Relaxed structures: C2/m CoGe(001) on P63/mmc YCuO2(10-10)

2 cells of CoGe(001) on 1 of YCuO2(10-10), with [010] along [1-210]; the film is strained by −1.8% and −5.0% in the plane and +2.9% along its normal. The learned potential PET-MAD placed the film on the substrate, for up to three pairs of terminations. DFT then relaxed up to 6 Å on each side of the interface, with the rest of the substrate held and the rest of the film rigid, and the same atoms of each slab alone.

The interface (24 Co, 12 Cu, 24 Ge, 24 O and 12 Y atoms), relaxed in r2SCAN+rVV10:
96
Lattice="3.5188 0 0 0 11.3472 0 0 0 46.08" pbc="T T F"
O 0.004 1.032 6.827
O 3.514 4.636 6.83
Cu 0.005 2.835 6.86
Y 1.762 0.182 7.754
Y 1.755 5.492 7.755
O 3.517 6.703 8.726
O 0.005 10.316 8.727
Cu 0.002 8.51 8.818
O 1.761 1.027 9.788
Cu 1.76 2.837 9.779
O 1.759 4.646 9.789
Y 3.518 5.713 10.774
Y 0.001 11.309 10.773
O 1.759 6.698 11.793
Cu 1.759 8.51 11.793
O 1.759 10.323 11.793
O 0 1.024 12.809
Cu 0 2.837 12.809
O 0 4.649 12.809
Y 1.759 0 13.825
Y 1.759 5.674 13.825
O 0 6.698 14.841
Cu 0 8.51 14.841
O 0 10.323 14.841
O 1.759 1.024 15.857
Cu 1.759 2.837 15.857
O 1.759 4.649 15.857
Y 0 0 16.872
Y 0 5.674 16.872
O 1.759 6.698 17.888
Cu 1.759 8.51 17.888
O 1.759 10.323 17.888
O 0.083 1.013 18.924
Cu 3.518 2.819 18.913
O 3.435 4.627 18.884
Y 1.656 5.652 19.9
Y 1.863 11.338 19.939
Cu 3.518 8.473 20.889
O 3.394 6.669 20.951
O 0.128 10.279 20.952
Cu 1.753 2.762 21.901
O 1.556 4.561 21.858
O 1.964 0.969 22.004
Y 3.273 5.594 22.911
Y 0.252 11.204 22.986
O 1.485 6.676 23.831
O 2.016 10.086 23.806
Cu 1.49 8.402 24.845
Co 1.268 5.562 25.312
Ge 1.073 3.274 25.497
Co 2.61 10.646 25.528
Ge 0.977 0.522 26.535
Ge 3.091 8.685 26.625
Co 2.787 2.12 26.725
Ge 3.006 5.699 26.758
Co 1.252 7.13 27.198
Co 1.214 4.435 27.578
Co 2.898 10.784 27.967
Co 1.149 2.012 28.693
Ge 2.94 3.579 28.831
Co 2.955 8.056 28.883
Ge 1.168 9.58 28.936
Ge 1.186 6.462 29.453
Ge 2.917 0.867 29.708
Co 1.177 4.232 30.263
Co 2.929 9.959 30.417
Ge 1.172 2.054 31.279
Ge 2.931 7.728 31.279
Ge 2.93 4.817 31.765
Ge 1.171 10.49 31.765
Co 2.93 0.6 31.997
Co 1.171 6.274 31.997
Co 1.171 3.865 32.858
Co 2.93 9.539 32.858
Co 1.168 1.459 33.715
Co 2.928 7.133 33.715
Ge 2.93 2.913 33.947
Ge 1.17 8.587 33.947
Ge 1.169 5.662 34.404
Ge 2.928 11.335 34.404
Co 1.17 3.442 35.338
Co 2.929 9.116 35.338
Ge 1.169 1.249 36.166
Ge 2.929 6.922 36.166
Ge 2.929 4.015 36.742
Ge 1.169 9.688 36.742
Co 1.17 5.462 36.84
Co 2.929 11.136 36.84
Co 1.168 3.061 37.881
Co 2.928 8.734 37.881
Co 1.167 0.55 38.493
Co 2.927 6.223 38.493
Ge 2.928 1.931 38.765
Ge 1.169 7.604 38.765
Ge 1.166 4.906 39.255
Ge 2.925 10.579 39.255

The slab of P63/mmc YCuO2(10-10) alone (12 Cu, 24 O and 12 Y atoms), relaxed in r2SCAN+rVV10:
48
Lattice="3.5188 0 0 0 11.3472 0 0 0 30.24" pbc="T T F"
O 0.004 1.032 6.597
Cu 0.005 2.835 6.63
O 3.514 4.636 6.601
Y 1.762 0.182 7.524
Y 1.755 5.492 7.525
O 3.517 6.703 8.496
O 0.005 10.316 8.497
Cu 0.002 8.51 8.589
Cu 1.76 2.837 9.549
O 1.761 1.027 9.559
O 1.759 4.646 9.56
Y 3.518 5.713 10.544
Y 0.001 11.309 10.544
O 1.759 6.698 11.564
Cu 1.759 8.51 11.564
O 1.759 10.323 11.564
O 0 1.024 12.58
Cu 0 2.837 12.58
O 0 4.649 12.58
Y 1.759 0 13.595
Y 1.759 5.674 13.595
O 0 6.698 14.611
Cu 0 8.51 14.611
O 0 10.323 14.611
O 1.759 1.024 15.627
Cu 1.759 2.837 15.627
O 1.759 4.649 15.627
Y 0 0 16.643
Y 0 5.674 16.643
O 1.759 6.698 17.659
Cu 1.759 8.51 17.659
O 1.759 10.323 17.659
O 0 1.035 18.663
Cu 0 2.835 18.669
O 3.518 4.635 18.66
Y 1.759 0.048 19.687
Y 1.759 5.62 19.686
O 3.518 6.696 20.666
Cu 3.518 8.505 20.668
O 3.518 10.314 20.662
O 1.759 1.025 21.741
Cu 1.759 2.829 21.659
O 1.759 4.633 21.734
Y 3.518 5.862 22.699
Y 3.518 11.138 22.7
O 1.759 6.697 23.633
Cu 1.758 8.498 23.596
O 1.759 10.298 23.629

The strained slab of C2/m CoGe(001) alone (24 Co and 24 Ge atoms), relaxed in r2SCAN+rVV10:
48
Lattice="3.5188 0 0 0 11.3472 0 0 0 26.88" pbc="T T F"
Co 1.179 4.717 6.557
Co 2.938 10.391 6.557
Ge 1.179 2.668 7.441
Ge 2.938 8.341 7.441
Ge 2.938 5.665 7.559
Ge 1.179 11.339 7.559
Co 2.938 1.334 8.278
Co 1.179 7.007 8.278
Co 1.179 4.65 8.926
Co 2.938 10.324 8.926
Co 1.179 2.254 9.876
Co 2.938 7.927 9.876
Ge 2.938 3.713 10.039
Ge 1.179 9.387 10.039
Ge 2.938 0.781 10.583
Ge 1.179 6.455 10.583
Co 1.179 4.266 11.444
Co 2.938 9.94 11.444
Ge 1.18 2.046 12.342
Ge 2.939 7.72 12.342
Ge 2.938 4.809 12.828
Ge 1.179 10.482 12.828
Co 2.938 0.592 13.06
Co 1.178 6.265 13.06
Co 1.178 3.857 13.921
Co 2.938 9.531 13.921
Co 1.176 1.451 14.778
Co 2.936 7.125 14.778
Ge 2.938 2.905 15.01
Ge 1.178 8.579 15.01
Ge 1.176 5.653 15.466
Ge 2.936 11.327 15.466
Co 1.178 3.434 16.401
Co 2.937 9.108 16.401
Ge 1.177 1.241 17.229
Ge 2.937 6.914 17.229
Ge 2.937 4.006 17.805
Ge 1.177 9.68 17.805
Co 1.178 5.454 17.903
Co 2.937 11.128 17.903
Co 1.176 3.053 18.944
Co 2.936 8.726 18.944
Co 1.175 0.542 19.556
Co 2.935 6.215 19.556
Ge 2.936 1.923 19.827
Ge 1.176 7.596 19.827
Ge 1.174 4.897 20.318
Ge 2.933 10.571 20.318

The interface (24 Co, 12 Cu, 24 Ge, 24 O and 12 Y atoms), relaxed in r2SCAN+rVV10:
96
Lattice="3.5188 0 0 0 11.3472 0 0 0 46.08" pbc="T T F"
O 0.004 1.032 6.764
Cu 0.005 2.835 6.798
O 3.514 4.636 6.768
Y 1.762 0.182 7.692
Y 1.755 5.492 7.692
O 3.517 6.703 8.664
O 0.005 10.316 8.665
Cu 0.002 8.51 8.756
O 1.761 1.027 9.726
Cu 1.76 2.837 9.716
O 1.759 4.646 9.727
Y 3.518 5.713 10.712
Y 0.001 11.309 10.711
O 1.759 6.698 11.731
Cu 1.759 8.51 11.731
O 1.759 10.323 11.731
O 0 1.024 12.747
Cu 0 2.837 12.747
O 0 4.649 12.747
Y 1.759 0 13.763
Y 1.759 5.674 13.763
O 0 6.698 14.778
Cu 0 8.51 14.778
O 0 10.323 14.778
O 1.759 1.024 15.794
Cu 1.759 2.837 15.794
O 1.759 4.649 15.794
Y 0 0 16.81
Y 0 5.674 16.81
O 1.759 6.698 17.826
Cu 1.759 8.51 17.826
O 1.759 10.323 17.826
O 0 1.058 18.817
Cu 0 2.873 18.866
O 0 4.686 18.887
Y 1.759 0.01 19.821
Y 1.759 5.739 19.894
O 0 10.35 20.859
O 0 6.713 20.98
Cu 0 8.533 21.017
O 1.759 1.109 21.781
Cu 1.759 2.893 21.791
O 1.759 4.678 21.915
Y 0 0.111 22.816
Y 0 5.608 22.969
Cu 1.759 8.612 23.53
O 1.759 10.392 23.619
O 1.759 6.823 23.743
Co 1.759 10.83 25.482
Ge 3.518 1.082 25.707
Ge 1.759 6.46 25.667
Co 0 4.931 25.843
Ge 1.759 3.469 26.115
Ge 0 9.389 26.307
Co 3.518 7.17 26.999
Co 1.759 1.411 27.127
Ge 3.518 4.934 28.142
Ge 1.759 10.594 28.051
Ge 1.759 7.68 28.439
Ge 3.518 1.981 28.501
Co 1.759 3.426 28.684
Co 3.518 9.116 28.717
Co 1.759 1.067 29.612
Co 0 6.764 29.578
Co 3.518 4.367 30.465
Co 1.759 10.024 30.483
Ge 0 0.118 30.7
Ge 1.759 5.81 30.687
Ge 1.758 2.895 31.175
Ge 3.518 8.569 31.175
Co 1.759 0.686 32.064
Co 0 6.359 32.064
Ge 0.002 4.152 32.954
Ge 1.761 9.825 32.954
Ge 0 1.241 33.44
Ge 1.76 6.914 33.44
Co 1.76 2.697 33.672
Co 0 8.371 33.672
Co 1.759 0.282 34.534
Co 0 5.956 34.534
Co 3.518 3.565 35.366
Co 1.759 9.238 35.366
Ge 1.759 5.02 35.667
Ge 0 10.694 35.667
Ge 1.759 2.071 36.068
Ge 3.518 7.744 36.068
Co 3.518 5.56 37.041
Co 1.758 11.233 37.041
Ge 0.001 3.253 37.74
Ge 1.761 8.927 37.74
Co 1.76 1.901 38.479
Co 0 7.574 38.479
Ge 3.518 0.36 38.686
Ge 1.759 6.034 38.686
Co 3.518 4.8 39.353
Co 1.758 10.473 39.353

The strained slab of C2/m CoGe(001) alone (24 Co and 24 Ge atoms), relaxed in r2SCAN+rVV10:
48
Lattice="3.5188 0 0 0 11.3472 0 0 0 26.88" pbc="T T F"
Co 3.518 5.093 6.609
Co 1.759 10.767 6.609
Ge 3.518 0.86 6.662
Ge 1.759 6.534 6.662
Ge 1.759 3.64 7.164
Ge 3.518 9.314 7.164
Co 1.759 1.5 7.966
Co 3.518 7.173 7.966
Ge 3.518 4.902 8.964
Ge 1.759 10.575 8.964
Ge 3.518 2.006 9.404
Ge 1.759 7.679 9.404
Co 1.759 3.435 9.67
Co 3.518 9.109 9.67
Co 1.759 1.032 10.491
Co 3.518 6.706 10.491
Co 3.518 4.316 11.376
Co 1.759 9.989 11.376
Ge 3.518 0.092 11.598
Ge 1.759 5.765 11.598
Ge 1.758 2.856 12.087
Ge 3.517 8.53 12.087
Co 1.759 0.646 12.976
Co 0 6.32 12.976
Ge 0.002 4.112 13.866
Ge 1.761 9.786 13.866
Ge 0 1.201 14.352
Ge 1.76 6.875 14.352
Co 1.759 2.658 14.584
Co 0 8.331 14.584
Co 1.759 0.243 15.446
Co 3.518 5.916 15.446
Co 3.518 3.525 16.278
Co 1.759 9.199 16.278
Ge 1.759 4.981 16.579
Ge 0 10.654 16.579
Ge 1.759 2.031 16.98
Ge 3.518 7.705 16.98
Co 3.518 5.52 17.953
Co 1.758 11.194 17.953
Ge 0.001 3.213 18.653
Ge 1.761 8.887 18.653
Co 1.76 1.861 19.391
Co 0 7.535 19.391
Ge 3.518 0.321 19.598
Ge 1.759 5.995 19.598
Co 3.518 4.76 20.265
Co 1.758 10.434 20.265

The interface (24 Co, 12 Cu, 24 Ge, 24 O and 12 Y atoms), relaxed in r2SCAN+rVV10:
96
Lattice="3.5188 0 0 0 11.3472 0 0 0 46.08" pbc="T T F"
O 0.004 1.032 6.885
Cu 0.005 2.835 6.919
O 3.514 4.636 6.889
Y 1.762 0.182 7.813
Y 1.755 5.492 7.813
O 3.517 6.703 8.785
O 0.005 10.316 8.786
Cu 0.002 8.51 8.877
O 1.761 1.027 9.847
Cu 1.76 2.837 9.838
O 1.759 4.646 9.848
Y 3.518 5.713 10.833
Y 0.001 11.309 10.832
O 1.759 6.698 11.852
Cu 1.759 8.51 11.852
O 1.759 10.323 11.852
O 0 1.024 12.868
Cu 0 2.837 12.868
O 0 4.649 12.868
Y 1.759 0 13.884
Y 1.759 5.674 13.884
O 0 6.698 14.899
Cu 0 8.51 14.899
O 0 10.323 14.899
O 1.759 1.024 15.915
Cu 1.759 2.837 15.915
O 1.759 4.649 15.915
Y 0 0 16.931
Y 0 5.674 16.931
O 1.759 6.698 17.947
Cu 1.759 8.51 17.947
O 1.759 10.323 17.947
O 3.517 1.01 18.979
Cu 3.517 2.83 18.995
O 3.517 4.649 18.974
Y 1.758 5.72 19.993
Y 1.757 11.279 19.984
O 3.517 6.702 21.047
O 3.516 10.353 21.105
Cu 3.516 8.528 21.188
O 1.756 1.097 21.891
Cu 1.756 2.87 21.866
O 1.757 4.634 21.964
Y 3.515 0.268 23.016
Y 3.516 5.593 23.039
O 1.756 6.787 23.523
Cu 1.755 8.632 23.603
O 1.755 10.478 23.806
Ge 1.754 2.411 25.385
Co 1.754 6.837 25.48
Ge 3.514 8.393 25.456
Ge 1.754 11.022 25.696
Co 3.513 1.104 26.122
Ge 3.513 5.637 26.282
Co 1.754 4.311 26.7
Co 3.513 10.08 26.888
Co 3.513 7.598 27.671
Co 1.754 2.002 27.802
Ge 3.513 3.42 27.963
Ge 1.754 9.104 28.001
Ge 3.513 0.549 28.513
Ge 1.753 6.232 28.548
Co 1.754 4.04 29.329
Co 3.513 9.645 29.364
Ge 1.753 1.792 30.275
Ge 3.513 7.469 30.331
Ge 3.513 4.55 30.749
Ge 1.754 10.224 30.749
Co 3.513 0.333 30.981
Co 1.753 6.007 30.981
Co 1.754 3.599 31.841
Co 3.513 9.272 31.841
Co 1.751 1.192 32.698
Co 3.511 6.866 32.698
Ge 3.513 2.647 32.931
Ge 1.753 8.32 32.931
Ge 1.752 5.411 33.416
Ge 3.511 11.085 33.416
Co 1.753 3.188 34.308
Co 3.513 8.861 34.308
Ge 1.753 0.992 35.176
Ge 3.512 6.666 35.176
Ge 3.512 3.717 35.725
Ge 1.753 9.39 35.725
Co 1.753 5.18 35.854
Co 3.512 10.854 35.854
Co 1.752 2.765 36.804
Co 3.511 8.438 36.804
Co 1.75 0.402 37.49
Co 3.51 6.076 37.49
Ge 3.512 1.773 38.147
Ge 1.752 7.447 38.147
Ge 1.748 4.714 38.267
Ge 3.507 10.388 38.267
Co 1.752 2.677 39.194
Co 3.512 8.351 39.194

The strained slab of C2/m CoGe(001) alone (24 Co and 24 Ge atoms), relaxed in r2SCAN+rVV10:
48
Lattice="3.5188 0 0 0 11.3472 0 0 0 26.88" pbc="T T F"
Ge 1.748 2.356 6.51
Ge 3.507 8.029 6.507
Ge 3.507 5.421 6.991
Ge 1.748 11.092 6.99
Co 3.507 1.114 7.382
Co 1.748 6.79 7.383
Co 1.748 4.236 7.862
Co 3.507 9.907 7.861
Co 1.748 1.895 8.993
Co 3.507 7.567 8.993
Ge 3.507 3.353 9.079
Ge 1.748 9.026 9.079
Ge 3.507 0.436 9.654
Ge 1.748 6.11 9.655
Co 1.748 3.935 10.468
Co 3.507 9.609 10.467
Ge 1.748 1.702 11.418
Ge 3.507 7.375 11.418
Ge 3.507 4.457 11.876
Ge 1.748 10.13 11.876
Co 3.507 0.24 12.108
Co 1.748 5.913 12.108
Co 1.748 3.505 12.969
Co 3.507 9.179 12.969
Co 1.746 1.099 13.826
Co 3.505 6.773 13.826
Ge 3.507 2.553 14.058
Ge 1.748 8.227 14.058
Ge 1.746 5.318 14.544
Ge 3.506 10.991 14.544
Co 1.748 3.094 15.435
Co 3.507 8.768 15.435
Ge 1.747 0.899 16.303
Ge 3.507 6.572 16.303
Ge 3.507 3.623 16.853
Ge 1.747 9.297 16.853
Co 1.747 5.086 16.982
Co 3.507 10.76 16.982
Co 1.746 2.671 17.931
Co 3.505 8.345 17.931
Co 1.745 0.308 18.617
Co 3.504 5.982 18.617
Ge 3.506 1.68 19.275
Ge 1.747 7.353 19.275
Ge 1.743 4.62 19.394
Ge 3.502 10.294 19.394
Co 1.747 2.584 20.321
Co 3.506 8.257 20.321
